Relaxed surfaces of W5C3B4 (P-6m2)

Miller indices refer to the conventional cell with roughly a = 2.9 Å, c = 16.2 Å. A slab's termination, or an adsorbate's site, needn't be the most stable one. Unless it was free, the lattice is the bulk crystal's, which may come from another functional.

A (10-10) slab (20 B, 15 C and 25 W atoms), relaxed in r2SCAN with the first 24 atoms held:
60
Lattice="2.9186 0 0 0 16.2204 0 0 0 25.6927" pbc="T T F"
C 1.459 1.419 10.74
B 1.459 4.461 10.74
W 1.459 6.691 10.74
W 1.459 9.529 10.74
B 1.459 11.76 10.74
C 1.459 14.801 10.74
W 1.459 0 12.425
W 1.459 2.837 12.425
B 1.459 5.069 12.425
C 1.459 8.11 12.425
B 1.459 11.151 12.425
W 1.459 13.384 12.425
C 0 1.419 13.268
B 0 4.461 13.268
W 0 6.691 13.268
W 0 9.529 13.268
B 0 11.76 13.268
C 0 14.801 13.268
W 0 0 14.953
W 0 2.837 14.953
B 0 5.069 14.953
C 0 8.11 14.953
B 0 11.151 14.953
W 0 13.384 14.953
W 1.459 0 7.425
W 1.459 2.815 7.498
B 1.459 5.052 7.547
B 1.459 11.169 7.547
W 1.459 13.406 7.498
C 1.459 8.11 7.635
B 0 4.428 8.096
B 0 11.792 8.096
C 0 1.388 8.235
W 0 6.712 8.189
W 0 9.509 8.189
C 0 14.832 8.235
W 0 0 9.908
W 0 2.82 9.905
B 0 5.092 9.9
C 0 8.11 9.901
B 0 11.128 9.9
W 0 13.401 9.905
C 1.459 1.42 15.788
B 1.459 4.441 15.789
W 1.459 6.698 15.79
W 1.459 9.523 15.79
B 1.459 11.779 15.789
C 1.459 14.801 15.788
C 1.459 8.11 17.445
W 1.459 0 17.487
W 1.459 2.792 17.507
W 1.459 13.428 17.507
B 1.459 5.096 17.581
B 1.459 11.124 17.581
C 0 1.44 18.089
B 0 4.48 18.125
B 0 11.74 18.125
C 0 14.781 18.089
W 0 6.699 18.225
W 0 9.521 18.225

A (10-11) slab (20 B, 15 C and 25 W atoms), relaxed in r2SCAN with the first 22 atoms held:
60
Lattice="2.9186 0 0 1.4593 16.4161 0 0 0 27.4976" pbc="T T F"
W 1.459 1.895 11.553
C 1.459 13.976 11.73
B 1.459 4.101 11.897
C 2.919 0.364 12.167
C 1.459 7.105 12.365
B 2.919 3.37 12.635
B 1.459 10.11 12.833
W 2.919 5.574 12.979
W 1.459 12.316 13.177
W 2.919 8.378 13.416
W 1.459 15.119 13.614
B 2.919 10.582 13.759
W 2.919 1.506 14.05
C 2.919 13.587 14.227
B 2.919 3.711 14.394
C 2.919 16.391 14.664
C 2.919 6.716 14.862
B 1.459 2.981 15.133
B 2.919 9.721 15.33
W 1.459 5.184 15.476
W 2.919 11.927 15.674
W 1.459 7.989 15.913
C 1.459 7.73 7.632
B 1.459 10.859 7.991
W 2.919 6.383 8.078
W 1.459 13.084 8.308
W 2.919 9.12 8.397
B 2.919 11.389 8.627
W 1.459 15.898 8.665
W 2.918 2.29 9.12
C 2.919 14.395 9.258
B 2.919 4.475 9.35
C 1.459 0.753 9.669
C 2.919 7.461 9.873
B 1.459 3.746 10.104
B 2.919 10.469 10.323
W 1.459 5.937 10.509
W 2.919 12.725 10.688
W 1.459 8.773 10.915
W 2.919 15.519 11.121
B 1.459 10.969 11.243
W 2.919 14.736 16.105
B 1.459 10.227 16.253
W 1.459 1.131 16.526
C 1.459 13.212 16.715
B 1.459 3.35 16.872
C 1.459 16.02 17.136
C 1.459 6.301 17.39
B 2.919 2.595 17.621
W 2.919 4.797 17.96
B 1.459 9.32 17.953
W 1.459 11.613 18.215
W 2.919 7.633 18.271
B 2.919 9.858 18.557
W 1.459 14.381 18.618
W 2.918 0.721 19.004
C 2.918 12.867 18.992
B 2.919 2.992 19.355
C 2.919 15.73 19.432
B 1.459 2.483 19.629

A (20-21) slab (36 B, 27 C and 45 W atoms), relaxed in r2SCAN with the first 42 atoms held:
108
Lattice="2.9186 0 0 1.4593 32.5391 0 0 0 26.6361" pbc="T T F"
C 2.919 23.995 11.15
C 1.459 14.429 11.25
B 2.919 27.027 11.386
C 1.459 17.259 11.47
W 2.919 29.253 11.559
B 1.459 20.291 11.706
W 2.919 32.081 11.78
W 1.459 22.515 11.88
W 1.459 2.37 12
W 1.459 25.345 12.1
B 1.459 4.596 12.174
B 1.459 27.568 12.273
C 1.459 7.628 12.41
C 1.459 30.601 12.51
B 1.459 10.66 12.646
C 2.919 0.891 12.73
W 1.459 12.885 12.819
B 2.919 3.924 12.966
W 1.459 15.713 13.04
W 2.919 6.147 13.14
W 1.459 18.541 13.26
W 2.919 8.977 13.36
B 1.459 20.767 13.434
B 2.919 11.201 13.533
C 1.459 23.799 13.67
C 2.919 14.233 13.77
B 1.459 26.831 13.906
C 2.919 17.063 13.99
W 1.459 29.056 14.079
B 2.919 20.095 14.226
W 1.459 31.885 14.3
W 2.919 22.319 14.4
W 2.919 2.174 14.52
W 2.919 25.148 14.62
B 2.919 4.399 14.693
B 2.919 27.372 14.793
C 2.919 7.431 14.93
C 2.919 30.404 15.029
C 1.459 0.695 15.25
B 2.919 10.463 15.166
W 2.919 12.689 15.339
B 1.459 3.727 15.486
C 1.459 7.873 7.642
B 1.459 11.006 7.787
W 1.459 13.279 7.903
W 1.459 16.091 8.052
W 2.919 6.568 8.19
W 2.919 9.319 8.301
B 2.919 11.604 8.343
W 1.459 18.894 8.339
B 1.459 21.13 8.578
C 2.919 14.641 8.757
C 1.459 24.175 8.9
C 2.919 17.419 8.966
B 1.459 27.244 9.009
B 2.919 20.462 9.058
W 1.459 29.448 9.159
W 2.919 22.737 9.34
W 1.459 32.284 9.312
W 2.919 2.576 9.55
B 2.919 4.77 9.611
W 2.919 25.528 9.558
B 2.919 27.804 9.652
C 2.919 7.785 9.899
C 2.919 30.828 10.001
B 2.919 10.817 10.118
C 1.459 1.083 10.213
W 2.919 13.093 10.307
B 1.459 4.103 10.414
W 2.919 15.905 10.529
W 1.459 6.318 10.649
W 2.919 18.719 10.743
W 1.459 9.174 10.837
B 2.919 20.986 10.919
B 1.459 11.39 10.994
W 2.919 15.519 15.554
W 1.459 5.965 15.658
W 2.919 18.354 15.758
W 1.459 8.781 15.876
B 2.919 20.595 15.933
B 1.459 11.028 16.051
C 2.919 23.575 16.218
C 1.459 14.041 16.282
C 1.459 16.876 16.482
B 2.919 26.612 16.547
W 2.919 28.908 16.631
B 1.459 19.897 16.737
W 2.919 31.695 16.825
W 1.459 22.12 16.903
W 1.459 24.966 17.009
W 1.459 1.939 17.061
B 1.459 27.188 17.135
B 1.459 4.232 17.323
C 1.459 30.212 17.31
C 1.459 7.249 17.419
C 2.919 0.546 17.539
B 2.919 3.574 17.813
B 1.459 10.246 17.782
W 1.459 12.558 17.893
W 2.919 5.78 18.087
W 1.459 15.35 18.089
W 2.919 8.595 18.308
W 1.459 18.13 18.26
B 2.919 10.822 18.369
B 1.459 20.423 18.436
C 2.919 13.87 18.581
B 2.919 19.937 18.749
C 2.919 16.761 18.795

A (10-12) slab (20 B, 15 C and 25 W atoms), relaxed in r2SCAN with the first 24 atoms held:
60
Lattice="2.9186 0 0 0 16.9898 0 0 0 26.5239" pbc="T T F"
C 1.459 0.101 11.01
W 0 8.596 11.01
B 0 3.837 11.291
W 1.459 12.527 11.352
B 0 10.726 11.673
B 1.459 3.005 11.915
C 0 6.74 12.196
W 1.459 15.235 12.196
W 1.459 5.135 12.578
C 0 13.63 12.578
W 1.459 0.954 13.04
B 0 9.644 13.101
W 1.459 7.844 13.423
C 0 16.339 13.423
B 1.459 3.085 13.704
W 0 11.775 13.765
B 1.459 9.974 14.086
B 0 2.253 14.328
C 1.459 5.988 14.609
W 0 14.483 14.609
W 0 4.383 14.991
C 1.459 12.877 14.991
W 0 0.202 15.453
B 1.459 8.892 15.514
W 1.459 16.615 7.507
C 0 8.035 7.608
W 1.459 6.637 7.843
C 0 15.157 7.852
W 1.459 2.423 8.284
B 0 11.032 8.494
C 0 0.838 8.591
W 1.459 9.289 8.568
B 1.459 4.565 8.832
W 0 13.332 8.928
B 1.459 11.539 9.132
B 0 3.735 9.462
C 1.459 7.45 9.791
W 0 15.994 9.814
W 0 5.851 10.186
C 1.459 14.344 10.182
W 0 1.709 10.628
B 1.459 10.381 10.678
W 0 7.079 15.836
C 1.459 15.586 15.818
B 0 2.356 16.113
W 1.459 11.039 16.138
B 0 9.26 16.491
B 1.459 1.496 16.749
C 0 5.223 17.047
W 1.459 13.717 17.056
W 1.459 3.637 17.394
C 0 12.087 17.392
W 1.459 16.406 17.828
C 0 14.931 18.008
W 1.459 6.392 18.139
B 0 8.145 18.076
B 1.459 1.618 18.517
W 0 10.306 18.476
B 0 1.047 18.708
B 1.459 8.654 18.764

A (20-23) slab (36 B, 27 C and 45 W atoms), relaxed in r2SCAN with the first 42 atoms held:
108
Lattice="2.9186 0 0 1.4593 33.3152 0 0 0 26.9281" pbc="T T F"
C 2.919 14.029 11.559
W 1.459 25.266 11.59
W 2.919 29.211 11.647
B 1.459 3.385 11.667
C 2.919 7.13 11.677
W 1.459 18.365 11.707
B 1.459 27.437 12.098
W 1.459 5.557 12.175
C 2.919 16.793 12.205
B 1.459 20.539 12.216
W 2.919 31.973 12.292
B 2.919 10.092 12.369
W 1.459 8.32 12.82
C 1.459 30.399 12.79
W 1.459 1.42 12.938
W 2.919 12.265 12.877
B 2.919 19.755 12.897
C 1.459 23.5 12.908
B 1.459 10.492 13.328
B 1.459 3.594 13.446
W 2.919 21.927 13.405
C 1.459 33.163 13.436
W 2.919 15.028 13.523
B 1.459 26.462 13.6
C 1.459 13.454 14.02
B 2.919 2.81 14.128
C 1.459 6.555 14.138
W 2.919 24.69 14.051
W 1.459 28.635 14.108
W 2.919 17.79 14.169
W 2.919 4.981 14.636
B 2.919 26.862 14.559
C 1.459 16.218 14.666
B 2.919 19.964 14.677
B 1.459 9.516 14.83
W 1.459 31.398 14.754
W 2.919 7.745 15.282
W 1.459 11.69 15.339
C 2.919 29.824 15.251
W 2.919 0.845 15.399
B 1.459 19.179 15.359
C 2.919 22.925 15.369
W 2.919 32.963 7.516
C 1.459 31.541 7.967
W 1.459 2.461 8.159
C 2.919 0.917 8.529
B 1.459 4.663 8.672
W 2.919 16.046 8.734
B 1.459 27.469 8.827
B 2.919 3.936 9.062
C 1.459 14.619 9.185
W 2.919 25.839 9.218
W 1.459 29.81 9.171
W 2.919 18.851 9.382
C 1.459 7.627 9.469
B 2.919 28.024 9.516
W 2.919 6.138 9.686
C 1.459 17.317 9.746
W 1.459 32.527 9.868
B 2.919 21.081 9.952
B 1.459 10.616 10.119
W 2.919 8.863 10.334
B 1.459 20.34 10.273
C 2.919 30.923 10.345
W 1.459 12.9 10.401
W 2.919 1.966 10.486
C 2.919 24.135 10.477
B 2.919 11.142 10.756
W 1.459 22.546 10.916
C 1.459 0.42 10.995
B 2.919 4.19 10.994
W 1.459 15.61 11.087
B 2.919 27.032 11.125
B 2.919 9.923 15.802
B 2.919 3.012 15.902
W 1.459 21.371 15.866
C 2.919 32.59 15.893
W 1.459 14.427 16.012
B 2.919 25.893 16.066
C 2.919 12.817 16.475
W 1.459 24.126 16.506
W 2.919 28.077 16.531
B 1.459 2.222 16.574
C 2.919 6.02 16.579
W 1.459 17.161 16.639
C 2.919 15.692 16.877
B 1.459 26.327 17.011
W 1.459 4.407 17.06
W 2.919 30.813 17.247
B 1.459 19.386 17.276
B 2.919 8.926 17.429
B 2.919 18.658 17.643
W 2.919 11.118 17.707
C 1.459 29.202 17.7
W 1.459 7.133 17.755
C 1.459 22.399 17.808
W 1.459 0.244 17.879
B 1.459 9.492 18.092
C 1.459 32.083 18.112
W 2.919 20.84 18.213
B 1.459 2.5 18.41
B 1.459 25.329 18.636
B 2.919 1.788 18.847
C 1.459 5.392 18.939
W 2.919 23.575 18.886
W 1.459 27.508 18.917
B 2.919 25.877 19.314
W 2.919 3.973 19.415

A (21-30) slab (44 B, 33 C and 55 W atoms), relaxed in r2SCAN with the first 48 atoms held:
132
Lattice="7.7218 0 0 0 16.2204 0 0 0 24.6117" pbc="T T F"
C 2.758 1.419 10.554
B 2.758 4.461 10.554
W 2.758 6.691 10.554
W 2.758 9.529 10.554
B 2.758 11.76 10.554
C 2.758 14.801 10.554
W 6.067 0 11.191
W 6.067 2.837 11.191
B 6.067 5.069 11.191
C 6.067 8.11 11.191
B 6.067 11.151 11.191
W 6.067 13.384 11.191
C 0 1.419 11.51
B 0 4.461 11.51
W 0 6.691 11.51
W 0 9.529 11.51
B 0 11.76 11.51
C 0 14.801 11.51
W 3.309 0 12.147
W 3.309 2.837 12.147
B 3.309 5.069 12.147
C 3.309 8.11 12.147
B 3.309 11.151 12.147
W 3.309 13.384 12.147
C 4.964 1.419 12.465
B 4.964 4.461 12.465
W 4.964 6.691 12.465
W 4.964 9.529 12.465
B 4.964 11.76 12.465
C 4.964 14.801 12.465
W 0.552 0 13.102
W 0.552 2.837 13.102
B 0.552 5.069 13.102
C 0.552 8.11 13.102
B 0.552 11.151 13.102
W 0.552 13.384 13.102
C 2.206 1.419 13.42
B 2.206 4.461 13.42
W 2.206 6.691 13.42
W 2.206 9.529 13.42
B 2.206 11.76 13.42
C 2.206 14.801 13.42
W 5.516 0 14.057
W 5.516 2.837 14.057
B 5.516 5.069 14.057
C 5.516 8.11 14.057
B 5.516 11.151 14.057
W 5.516 13.384 14.057
W 1.67 0 7.487
W 1.686 2.83 7.5
B 1.71 5.077 7.49
B 1.71 11.143 7.49
W 1.686 13.39 7.5
C 1.79 8.11 7.625
C 3.09 1.408 7.833
B 3.198 4.44 7.806
W 3.209 6.664 7.791
W 3.209 9.557 7.791
B 3.198 11.781 7.806
C 3.09 14.812 7.833
W 6.663 0 8.405
W 6.666 2.856 8.456
B 0.502 4.458 8.536
B 6.639 5.063 8.483
B 6.639 11.157 8.483
B 0.502 11.763 8.536
W 6.666 13.364 8.456
W 0.532 6.708 8.627
C 6.711 8.11 8.564
W 0.532 9.512 8.627
C 0.526 1.417 8.678
C 0.526 14.803 8.678
W 3.85 2.809 9.24
W 3.85 13.412 9.24
W 3.844 0 9.258
B 3.895 5.069 9.264
C 3.884 8.11 9.253
B 3.895 11.151 9.264
C 5.515 1.408 9.573
B 5.494 4.436 9.592
W 5.533 6.696 9.574
W 5.533 9.525 9.574
B 5.494 11.784 9.592
C 5.515 14.813 9.573
W 1.104 2.833 10.238
B 1.1 5.094 10.235
B 1.1 11.127 10.235
W 1.104 13.388 10.238
W 1.103 0 10.256
C 1.11 8.11 10.253
C 7.169 1.423 14.36
B 7.172 4.441 14.373
W 7.167 6.695 14.378
W 7.167 9.525 14.378
B 7.172 11.78 14.373
C 7.169 14.797 14.36
W 2.738 0 15.013
W 2.739 2.822 15.048
B 2.778 5.089 15.02
C 2.759 8.11 15.035
B 2.778 11.131 15.02
W 2.739 13.398 15.048
C 4.4 1.412 15.34
B 4.377 4.454 15.339
B 4.377 11.766 15.339
C 4.4 14.808 15.34
W 4.42 6.702 15.367
W 4.42 9.518 15.367
W 0.02 0 15.951
W 0.025 2.803 15.982
C 0.016 8.11 15.992
W 0.025 13.418 15.982
C 1.573 1.428 16.07
B 1.624 4.465 16.115
B 0.039 5.068 16.077
B 0.039 11.152 16.077
B 1.624 11.755 16.115
C 1.573 14.792 16.07
W 1.612 6.673 16.153
W 1.612 9.547 16.153
W 5.059 2.843 16.813
B 5.078 5.082 16.787
C 5.178 8.11 16.776
B 5.078 11.139 16.787
W 5.059 13.377 16.813
W 5.087 0 16.851
C 6.498 1.428 17.006
C 6.498 14.793 17.006
B 6.558 4.446 17.135
W 6.566 6.68 17.128
W 6.566 9.54 17.128
B 6.558 11.774 17.135
